Relaxed structures: C2/m Pt3Si(10-1) on Fd-3m La2Hf2O7(110)

2 cells of Pt3Si(10-1) on 1 of La2Hf2O7(110), with [010] along [1-10]; the film is strained by −3.2% and −4.4% in the plane and +4.3% along its normal. The learned potential PET-MAD placed the film on the substrate, for up to three pairs of terminations. DFT then relaxed up to 6 Å on each side of the interface, with the rest of the substrate held and the rest of the film rigid, and the same atoms of each slab alone.

The interface (20 Hf, 20 La, 70 O, 60 Pt and 20 Si atoms), relaxed in r2SCAN+rVV10:
190
Lattice="7.5917 0 0 0 10.7363 0 0 0 48" pbc="T T F"
O 1.687 8.109 6.707
O 5.905 8.106 6.712
La 3.79 9.571 6.917
Hf 7.59 9.229 7.051
O 1.476 0.012 7.268
O 6.118 0.011 7.267
O 3.797 0.723 8.546
La 1.924 6.697 8.679
La 5.668 6.697 8.678
O 3.793 8.301 8.735
O 0 2.124 8.799
O 3.796 5.185 8.788
O 0.001 5.505 8.816
Hf 1.805 1.203 8.869
Hf 5.788 1.2 8.869
O 0.002 8.545 8.863
O 2.256 2.701 10.234
O 5.335 2.703 10.231
O 1.581 10.7 10.371
O 6.01 10.699 10.373
La 7.59 4.045 10.534
Hf 3.795 4.097 10.559
Hf 0 9.323 10.761
La 3.795 9.255 10.775
O 1.579 8.074 11.047
O 6.014 8.072 11.044
O 2.236 5.364 11.056
O 5.355 5.362 11.058
O 3.796 0 12.58
La 1.898 1.342 12.58
La 5.694 1.342 12.58
O 0 2.684 12.58
O 3.796 3.165 12.58
O 0 5.849 12.58
Hf 1.898 6.71 12.58
Hf 5.694 6.71 12.58
O 3.796 7.572 12.58
O 0 10.256 12.58
O 2.238 5.368 14.138
O 5.354 5.368 14.138
O 1.558 8.052 14.138
O 6.034 8.052 14.138
La 0 4.026 14.478
Hf 3.796 4.026 14.478
Hf 0 9.394 14.478
La 3.796 9.394 14.478
O 1.558 0 14.818
O 6.034 0 14.818
O 2.238 2.684 14.818
O 5.354 2.684 14.818
O 3.796 0.481 16.376
Hf 1.898 1.342 16.376
Hf 5.694 1.342 16.376
O 0 2.203 16.376
O 3.796 4.887 16.376
O 0 5.368 16.376
La 1.898 6.71 16.376
La 5.694 6.71 16.376
O 3.796 8.052 16.376
O 0 8.533 16.376
O 1.558 0 17.934
O 6.034 0 17.934
O 2.238 2.684 17.934
O 5.354 2.684 17.934
La 0 4.026 18.274
Hf 3.796 4.026 18.274
Hf 0 9.394 18.274
La 3.796 9.394 18.274
O 2.238 5.368 18.614
O 5.354 5.368 18.614
O 1.558 8.052 18.614
O 6.034 8.052 18.614
La 1.912 1.381 20.132
La 5.669 1.391 20.145
O 7.59 5.872 20.128
O 3.795 0.003 20.17
O 7.59 2.695 20.187
O 3.783 3.161 20.185
Hf 1.888 6.676 20.152
Hf 5.71 6.681 20.173
O 3.803 7.576 20.186
O 0.014 10.252 20.191
O 2.211 5.33 21.673
O 5.345 5.332 21.673
O 1.546 8.033 21.704
O 6.057 8.019 21.781
La 3.816 9.254 22
Hf 0.008 9.322 22.061
La 7.557 4.026 22.2
Hf 3.792 4.092 22.164
O 1.628 10.721 22.387
O 5.986 10.706 22.374
O 2.242 2.704 22.488
O 5.341 2.703 22.462
Hf 5.78 1.245 23.842
Hf 1.834 1.282 23.818
O 0.004 2.122 23.908
O 3.755 5.112 23.924
O 7.527 5.514 23.862
La 1.875 6.675 23.914
O 3.714 8.213 24.009
O 0.243 8.777 24.018
La 5.561 6.578 24.113
O 3.798 0.785 24.161
O 6.141 10.695 25.37
O 1.532 0.35 25.734
La 3.966 9.705 25.845
O 5.818 8.085 25.917
Hf 7.413 9.226 25.948
O 1.374 7.562 26.161
Si 1.538 0.817 27.359
Si 1.536 6.648 27.535
Pt 5.378 3.653 27.877
Pt 5.444 8.584 28.157
Pt 3.01 4.951 28.298
Pt 0.153 4.918 28.403
Pt 3.086 2.21 28.508
Pt 0.112 10.165 28.542
Pt 3.062 10.22 28.586
Pt 0.076 2.179 28.698
Pt 3.048 7.557 29.115
Pt 0.151 7.532 29.208
Pt 5.373 5.973 29.332
Pt 5.381 0.466 29.45
Si 1.641 3.556 29.846
Si 5.396 2.7 29.931
Si 1.602 9.126 30.201
Si 5.372 8.097 30.367
Pt 1.598 0.766 30.76
Pt 1.581 5.783 30.808
Pt 3.928 4.222 31.006
Pt 6.792 4.24 31.085
Pt 3.873 9.644 31.281
Pt 6.902 9.643 31.263
Pt 3.963 1.601 31.743
Pt 6.825 1.602 31.732
Pt 3.874 6.874 31.823
Pt 6.873 6.884 31.837
Pt 1.584 3.316 32.283
Pt 1.59 8.767 32.508
Si 5.402 0.104 32.919
Si 5.369 5.355 32.862
Si 1.612 0.479 33.058
Si 1.6 5.747 33.106
Pt 5.394 3.103 33.57
Pt 5.394 8.471 33.57
Pt 0.201 1.864 34.397
Pt 3.002 1.917 34.411
Pt 7.533 4.55 34.415
Pt 3.259 4.6 34.398
Pt 0.201 7.233 34.397
Pt 3.002 7.285 34.411
Pt 7.533 9.918 34.415
Pt 3.259 9.968 34.398
Pt 5.396 0.681 35.24
Pt 5.396 6.049 35.24
Si 1.601 3.354 35.701
Si 1.601 8.722 35.701
Si 5.403 3.711 35.862
Si 5.403 9.079 35.862
Pt 1.608 0.474 36.416
Pt 1.608 5.842 36.416
Pt 3.93 2.232 37.023
Pt 6.878 2.233 37.013
Pt 3.93 7.6 37.023
Pt 6.878 7.601 37.013
Pt 3.962 4.915 37.492
Pt 6.848 4.915 37.495
Pt 3.962 10.283 37.492
Pt 6.848 10.283 37.495
Pt 1.607 3.244 38
Pt 1.607 8.612 38
Si 5.408 1.056 38.646
Si 5.408 6.424 38.646
Si 1.607 0.26 38.752
Si 1.607 5.629 38.752
Pt 5.4 3.28 39.287
Pt 5.4 8.648 39.287
Pt 0.106 1.683 39.944
Pt 0.106 7.052 39.944
Pt 3.105 1.684 39.953
Pt 3.105 7.052 39.953
Pt 0.138 4.379 40.215
Pt 3.071 4.379 40.214
Pt 0.138 9.747 40.215
Pt 3.071 9.747 40.214
Pt 5.401 0.288 40.734
Pt 5.401 5.657 40.734
Si 1.606 2.94 41.323
Si 1.606 8.308 41.323

The strained slab of C2/m Pt3Si(10-1) alone (60 Pt and 20 Si atoms), relaxed in r2SCAN+rVV10:
80
Lattice="7.5917 0 0 0 10.7363 0 0 0 26.88" pbc="T T F"
Si 1.62 0.84 6.595
Si 1.62 6.209 6.598
Pt 5.417 3.39 7.115
Pt 5.417 8.757 7.116
Pt 0.139 4.711 7.565
Pt 3.101 4.711 7.563
Pt 0.139 10.079 7.563
Pt 3.101 10.079 7.561
Pt 0.121 2.047 7.955
Pt 3.119 2.047 7.957
Pt 0.122 7.416 7.959
Pt 3.118 7.416 7.96
Pt 5.416 0.501 8.408
Pt 5.416 5.87 8.407
Si 1.62 3.531 9.08
Si 1.62 8.903 9.081
Si 5.414 2.674 9.236
Si 5.414 8.042 9.237
Pt 1.619 0.475 9.859
Pt 1.619 5.84 9.859
Pt 3.967 4.237 10.257
Pt 6.864 4.234 10.262
Pt 3.966 9.605 10.256
Pt 6.865 9.602 10.261
Pt 3.925 1.544 10.813
Pt 6.903 1.541 10.804
Pt 3.924 6.913 10.813
Pt 6.904 6.909 10.805
Pt 1.621 3.298 11.428
Pt 1.621 8.668 11.429
Si 5.415 0.036 11.936
Si 5.415 5.405 11.936
Si 1.633 0.371 12.15
Si 1.633 5.738 12.15
Pt 5.423 3.054 12.607
Pt 5.423 8.422 12.607
Pt 0.23 1.815 13.434
Pt 3.031 1.868 13.448
Pt 3.288 4.551 13.435
Pt 0.23 7.183 13.434
Pt 3.031 7.236 13.448
Pt 3.288 9.919 13.435
Pt 7.562 4.501 13.452
Pt 7.562 9.869 13.452
Pt 5.426 0.632 14.277
Pt 5.426 6 14.277
Si 1.631 3.305 14.738
Si 1.631 8.673 14.738
Si 5.432 3.662 14.899
Si 5.432 9.03 14.899
Pt 1.637 0.425 15.453
Pt 1.637 5.793 15.453
Pt 3.96 2.183 16.06
Pt 6.907 2.183 16.05
Pt 3.96 7.551 16.06
Pt 6.907 7.552 16.05
Pt 3.991 4.866 16.529
Pt 6.877 4.866 16.532
Pt 3.991 10.234 16.529
Pt 6.877 10.234 16.532
Pt 1.636 3.195 17.038
Pt 1.636 8.563 17.038
Si 5.437 1.007 17.683
Si 5.437 6.375 17.683
Si 1.636 0.211 17.789
Si 1.636 5.579 17.789
Pt 5.429 3.231 18.324
Pt 5.429 8.599 18.324
Pt 0.135 1.634 18.981
Pt 3.135 1.635 18.99
Pt 0.135 7.002 18.981
Pt 3.135 7.003 18.99
Pt 0.167 4.33 19.252
Pt 3.101 4.33 19.251
Pt 0.167 9.698 19.252
Pt 3.101 9.698 19.251
Pt 5.43 0.239 19.771
Pt 5.43 5.607 19.771
Si 1.635 2.891 20.36
Si 1.635 8.259 20.36
